Relaxed surfaces of YZr2Sn (Cmcm)

Miller indices refer to the conventional cell with roughly a = 4.3 Å, b = 21.1 Å, c = 4.3 Å. A slab's termination, or an adsorbate's site, needn't be the most stable one. Unless it was free, the lattice is the bulk crystal's, which may come from another functional.

A (010) slab (2 Sn, 2 Y and 4 Zr atoms), relaxed in PBEsol:
8
Lattice="4.3172 0 0 0 4.3158 0 0 0 23.406" pbc="T T F"
Y 0 1.079 7.793
Sn 2.159 3.237 8.26
Zr 0 3.237 10.523
Zr 2.159 1.079 10.577
Zr 2.159 3.237 12.83
Zr 0 1.079 12.883
Sn 2.159 1.079 15.146
Y 0 3.237 15.613

A (131) slab (8 Sn, 8 Y and 16 Zr atoms), relaxed in PBEsol:
32
Lattice="6.1044 0 0 -1.5246 11.536 0 0 0 25.217" pbc="T T F"
Sn 3.804 5.143 7.589
Y 0.757 5.771 8.044
Zr 2.272 2.595 8.289
Zr 5.355 2.623 8.289
Zr -0.778 11.467 8.763
Zr 2.304 11.461 8.771
Y 3.82 8.048 8.9
Sn 0.772 8.78 8.972
Sn 0.775 3.992 10.538
Y 3.827 4.617 10.723
Zr 2.292 1.345 11.024
Zr 5.355 1.362 11.043
Zr -0.757 10.17 11.417
Zr 2.287 10.18 11.43
Y 0.769 6.924 11.594
Sn 3.823 7.513 11.915
Sn 3.808 2.812 13.302
Y 0.758 3.4 13.623
Zr 5.344 0.145 13.787
Zr 2.284 0.155 13.8
Zr -0.765 8.979 14.193
Zr 2.276 8.962 14.174
Y 3.804 5.707 14.493
Sn 0.751 6.332 14.679
Sn 0.755 1.545 16.245
Y 3.811 2.276 16.317
Zr 3.802 10.4 16.446
Zr 0.78 10.393 16.454
Zr -0.746 7.73 16.928
Zr 2.276 7.701 16.927
Y 0.769 4.554 17.173
Sn 3.827 5.181 17.627

A (111) slab (8 Sn, 8 Y and 16 Zr atoms), relaxed in PBEsol:
32
Lattice="6.1044 0 0 1.5266 10.698 0 0 0 26.2028" pbc="T T F"
Zr 5.432 10.034 7.835
Zr 2.284 10.014 7.868
Sn 0.765 3.601 8.226
Y 3.817 4.305 8.495
Y 6.89 6.821 8.734
Sn 3.837 7.52 8.692
Zr 2.313 1.259 9.494
Zr 5.366 1.307 9.575
Zr 2.277 9.439 10.722
Zr 5.337 9.471 10.705
Sn 3.81 3.257 11.374
Y 0.769 3.918 11.406
Y 3.809 6.359 11.701
Sn 6.858 7 11.832
Zr 2.284 0.824 12.532
Zr 5.327 0.813 12.561
Zr 2.302 9.014 13.641
Zr 5.345 9.003 13.671
Sn 0.771 2.827 14.371
Y 3.82 3.468 14.502
Y 6.86 5.909 14.797
Sn 3.819 6.57 14.828
Zr 2.292 0.356 15.498
Zr 5.352 0.388 15.481
Zr 2.264 8.52 16.627
Zr 5.316 8.569 16.709
Sn 3.792 2.307 17.511
Y 0.739 3.006 17.469
Y 3.813 5.522 17.708
Sn 6.864 6.227 17.977
Zr 6.872 10.511 18.335
Zr 3.723 10.491 18.368

A (001) slab (6 Sn, 6 Y and 12 Zr atoms), relaxed in PBEsol:
24
Lattice="4.3172 0 0 -2.1586 10.5886 0 0 0 26.0895" pbc="T T F"
Sn 2.159 3.385 7.617
Zr 0 1.325 7.741
Y 2.159 6.595 7.748
Zr 0 9.544 7.803
Zr 2.159 1.19 9.836
Y 0 4.066 9.785
Sn 0 7.233 9.791
Zr 2.159 9.437 9.827
Y 2.159 6.521 11.944
Zr 0 1.164 12
Sn 2.159 3.4 12.001
Zr 0 9.444 11.972
Zr 2.159 1.144 14.118
Y 0 4.067 14.146
Sn 0 7.188 14.089
Zr 2.159 9.425 14.09
Zr 0 1.151 16.262
Sn 2.159 3.356 16.298
Y 2.159 6.523 16.304
Zr 0 9.399 16.253
Zr 2.159 1.045 18.286
Y 0 3.993 18.341
Zr 2.159 9.263 18.348
Sn 0 7.204 18.472

A (151) slab (10 Sn, 10 Y and 20 Zr atoms), relaxed in PBEsol:
40
Lattice="6.1044 0 0 1.5286 13.0516 0 0 0 26.2297" pbc="T T F"
Y 6.879 10.432 7.754
Sn 3.829 10.87 7.965
Sn 3.81 5.779 8.164
Zr 0.732 0.454 8.277
Zr 3.84 0.467 8.274
Zr 2.273 3.167 8.344
Zr 5.363 3.174 8.374
Y 0.762 6.279 8.762
Y 3.812 8.383 9.93
Sn 6.866 8.96 10.423
Zr 2.279 11.664 10.604
Zr 5.336 11.68 10.614
Zr 2.287 1.354 10.774
Zr 5.347 1.375 10.83
Sn 0.781 4.046 10.838
Y 3.829 4.603 11.154
Y 6.88 6.659 12.528
Sn 3.834 7.193 12.88
Zr 2.298 9.897 13.018
Zr 5.352 9.879 13.013
Zr 6.861 12.638 13.212
Zr 3.808 12.655 13.216
Sn 3.797 2.29 13.349
Y 0.751 2.823 13.702
Y 3.802 4.88 15.076
Sn 0.746 5.437 15.391
Zr 2.284 8.107 15.4
Zr 5.344 8.129 15.456
Zr 3.824 10.854 15.616
Zr 6.881 10.87 15.626
Sn 0.765 0.523 15.807
Y 3.819 1.099 16.3
Y 0.764 3.203 17.467
Zr 2.268 6.308 17.856
Zr 5.358 6.315 17.886
Zr 3.791 9.016 17.956
Zr 6.899 9.029 17.953
Sn 3.821 3.704 18.066
Sn 5.33 11.664 18.264
Y 2.281 12.102 18.476

A (133) slab (16 Sn, 16 Y and 32 Zr atoms), relaxed in PBEsol:
64
Lattice="12.4118 0 0 5.6544 11.862 0 0 0 26.4913" pbc="T T F"
Y 3.386 4.789 7.988
Zr 12.277 5.074 8.237
Sn 6.216 6.226 8.285
Zr 9.139 5.615 8.511
Sn 3.957 1.897 8.766
Zr 13.439 2.571 9.15
Y 13.547 8.017 9.163
Zr 9.913 8.388 9.335
Zr 10.386 3.126 9.372
Zr 6.724 8.943 9.376
Y 6.664 3.435 9.53
Sn 16.254 9.614 9.543
Y 11.282 11.609 10.273
Zr 7.802 11.806 10.377
Zr 11.487 0.502 10.452
Sn 14.151 5.326 10.464
Sn 8.444 1.176 10.677
Zr 11.102 6.028 10.774
Zr 7.956 6.596 10.889
Y 4.44 6.857 10.853
Y 3.509 3.1 11.65
Sn 11.891 8.836 11.598
Zr 12.224 3.415 11.806
Zr 8.863 9.418 11.806
Zr 9.179 4.02 12.012
Zr 5.779 9.984 11.985
Y 14.602 10.253 12.074
Sn 6.138 4.655 12.345
Sn 4.016 0.3 12.835
Zr 1.006 0.924 12.982
Zr 10.31 1.421 13.133
Y 13.567 6.685 13.205
Y 6.752 1.747 13.286
Zr 10.009 7.011 13.358
Zr 6.901 7.508 13.509
Sn 3.891 8.131 13.657
Sn 14.181 3.776 14.146
Y 11.371 10.041 14.417
Zr 11.14 4.411 14.479
Zr 7.782 10.31 14.506
Zr 8.094 5.016 14.685
Zr 17.11 10.875 14.686
Y 4.398 5.332 14.841
Sn 14.082 11.457 14.893
Y 3.467 1.574 15.639
Zr 12.363 1.836 15.602
Zr 9.216 2.404 15.717
Sn 11.875 7.255 15.814
Sn 6.168 3.105 16.027
Zr 8.831 7.929 16.039
Zr 5.759 8.487 16.114
Y 14.691 8.684 16.218
Sn 9.719 10.679 16.948
Y 13.655 4.996 16.962
Zr 9.933 5.305 17.12
Zr 6.837 11.351 17.116
Zr 10.406 0.043 17.157
Y 6.772 0.415 17.328
Zr 6.879 5.86 17.342
Sn 3.95 6.534 17.725
Zr 11.179 2.816 17.98
Sn 1.691 2.205 18.206
Zr 8.042 3.357 18.254
Y 4.521 3.643 18.503

A (310) slab (16 Sn, 16 Y and 32 Zr atoms), relaxed in PBEsol with the first 24 atoms held:
64
Lattice="4.3158 0 0 0 31.8389 0 0 0 26.5727" pbc="T T F"
Y 3.237 6.374 11.194
Zr 1.079 9.266 11.391
Zr 3.237 11.569 11.547
Y 1.079 14.462 11.744
Sn 1.079 17.601 11.957
Zr 3.237 19.853 12.11
Zr 1.079 22.111 12.264
Sn 3.237 24.363 12.417
Y 3.237 27.503 12.63
Zr 1.079 30.395 12.827
Zr 3.237 0.859 12.983
Y 1.079 3.751 13.18
Sn 1.079 6.89 13.393
Zr 3.237 9.142 13.546
Zr 1.079 11.401 13.7
Sn 3.237 13.653 13.853
Y 3.237 16.792 14.066
Zr 1.079 19.684 14.262
Zr 3.237 21.987 14.419
Y 1.079 24.879 14.615
Sn 1.079 28.019 14.829
Zr 3.237 30.271 14.982
Zr 1.079 0.69 15.135
Sn 3.237 2.942 15.288
Sn 1.079 18.23 7.57
Zr 3.237 20.152 7.908
Zr 1.079 22.572 8.062
Sn 3.237 24.66 8.078
Y 3.237 27.863 8.402
Zr 1.079 30.701 8.681
Zr 3.237 1.14 8.837
Y 1.079 3.994 8.955
Sn 1.079 7.214 9.077
Zr 3.237 9.299 9.319
Zr 1.079 11.786 9.474
Sn 3.237 13.87 9.554
Y 3.237 17.109 9.606
Zr 1.079 20.028 10.008
Zr 3.237 22.323 10.122
Y 1.079 25.192 10.278
Sn 1.079 28.308 10.527
Zr 3.237 30.529 10.7
Zr 1.079 1.029 10.864
Sn 3.237 3.251 10.998
Y 3.237 6.087 15.538
Zr 1.079 8.985 15.704
Zr 3.237 11.268 15.862
Y 1.079 14.151 16.095
Sn 1.079 17.298 16.261
Zr 3.237 19.533 16.401
Zr 1.079 21.878 16.539
Sn 3.237 24.114 16.683
Y 3.237 27.296 16.96
Zr 1.079 30.103 17.013
Zr 3.237 0.566 17.168
Y 1.079 3.427 17.403
Sn 1.079 6.641 17.737
Zr 3.237 8.743 17.776
Zr 1.079 11.221 17.946
Sn 3.237 13.309 18.199
Y 3.237 16.547 18.306
Zr 1.079 19.415 18.424
Zr 3.237 21.703 18.566
Y 1.079 24.338 18.834

A (331) slab (16 Sn, 16 Y and 32 Zr atoms), relaxed in PBEsol:
64
Lattice="10.8064 0 0 -0.8624 13.6209 0 0 0 25.4059" pbc="T T F"
Sn 3.662 0.6 7.681
Y 3.95 7.338 8.015
Zr 0.845 11.944 8.112
Zr 1.125 5.227 8.21
Sn 7.023 7.715 8.306
Y 6.747 0.787 8.371
Zr 9.164 9.846 8.417
Zr 9.776 3.051 8.468
Sn 2.909 10.044 8.936
Y 3.874 3.317 9.16
Zr 1.233 1.052 9.311
Zr 9.266 5.888 9.285
Zr 0.737 7.972 9.269
Sn 7.061 3.596 9.501
Zr 8.883 12.572 9.48
Y 5.998 10.319 9.562
Sn 2.86 5.958 10.477
Y 3.109 12.79 10.488
Zr 0.272 10.618 10.64
Zr 0.679 3.719 10.758
Zr 9.219 1.597 10.878
Y 5.947 6.213 10.858
Zr 8.795 8.368 10.853
Sn 6.198 13.044 11.041
Sn 2.897 1.859 11.755
Y 3.117 8.761 11.795
Zr 0.251 6.509 11.892
Zr -0.147 13.325 11.914
Zr 8.783 4.397 11.962
Y 5.967 2.152 12.138
Zr 8.407 11.14 12.077
Sn 6.183 8.957 12.35
Sn 2.036 11.394 13.056
Y 3.115 4.578 13.268
Zr -0.188 9.21 13.329
Zr 0.298 2.333 13.444
Zr 8.831 0.221 13.514
Zr 8.366 7.026 13.492
Y 5.103 11.59 13.611
Sn 6.184 4.87 13.651
Sn 2.021 7.306 14.364
Y 3.134 0.517 14.548
Zr -0.137 5.133 14.528
Zr 8.402 3.011 14.648
Zr -0.576 11.983 14.552
Zr 7.947 9.733 14.766
Sn 6.222 0.772 14.929
Y 5.11 7.561 14.918
Y 2.221 10.031 15.844
Sn 2.021 3.134 15.905
Zr 10.142 7.779 15.926
Zr 10.622 0.842 16.12
Zr 7.848 5.678 16.095
Zr 7.482 12.379 16.137
Y 5.207 3.412 16.246
Sn 5.31 10.306 16.47
Zr 10.112 3.678 16.938
Y 2.335 5.943 17.035
Zr 9.862 10.504 16.989
Sn 1.197 12.636 17.1
Zr 7.957 1.503 17.196
Zr 7.374 8.407 17.294
Y 4.269 13.013 17.391
Sn 5.42 6.13 17.725

A (110) slab (6 Sn, 6 Y and 12 Zr atoms), relaxed in PBEsol with the first 8 atoms held:
24
Lattice="4.3158 0 0 0 10.8064 0 0 0 27.362" pbc="T T F"
Sn 1.079 7.054 11.88
Zr 3.237 9.266 12.331
Zr 1.079 0.678 12.783
Sn 3.237 2.89 13.234
Y 3.237 5.973 13.863
Zr 1.079 8.813 14.442
Zr 3.237 0.269 14.903
Y 1.079 3.109 15.482
Sn 1.079 8.253 7.6
Zr 3.237 10.096 8.205
Zr 1.079 1.648 8.67
Sn 3.237 3.684 8.981
Y 3.237 6.878 9.476
Zr 1.079 9.697 10.272
Zr 3.237 1.144 10.699
Y 1.079 3.987 11.206
Sn 1.079 6.173 16.135
Zr 3.237 8.383 16.558
Zr 1.079 10.682 16.993
Sn 3.237 2.075 17.427
Y 3.237 5.186 18.158
Zr 1.079 7.984 18.547
Zr 3.237 10.243 18.984
Y 1.079 2.028 19.586
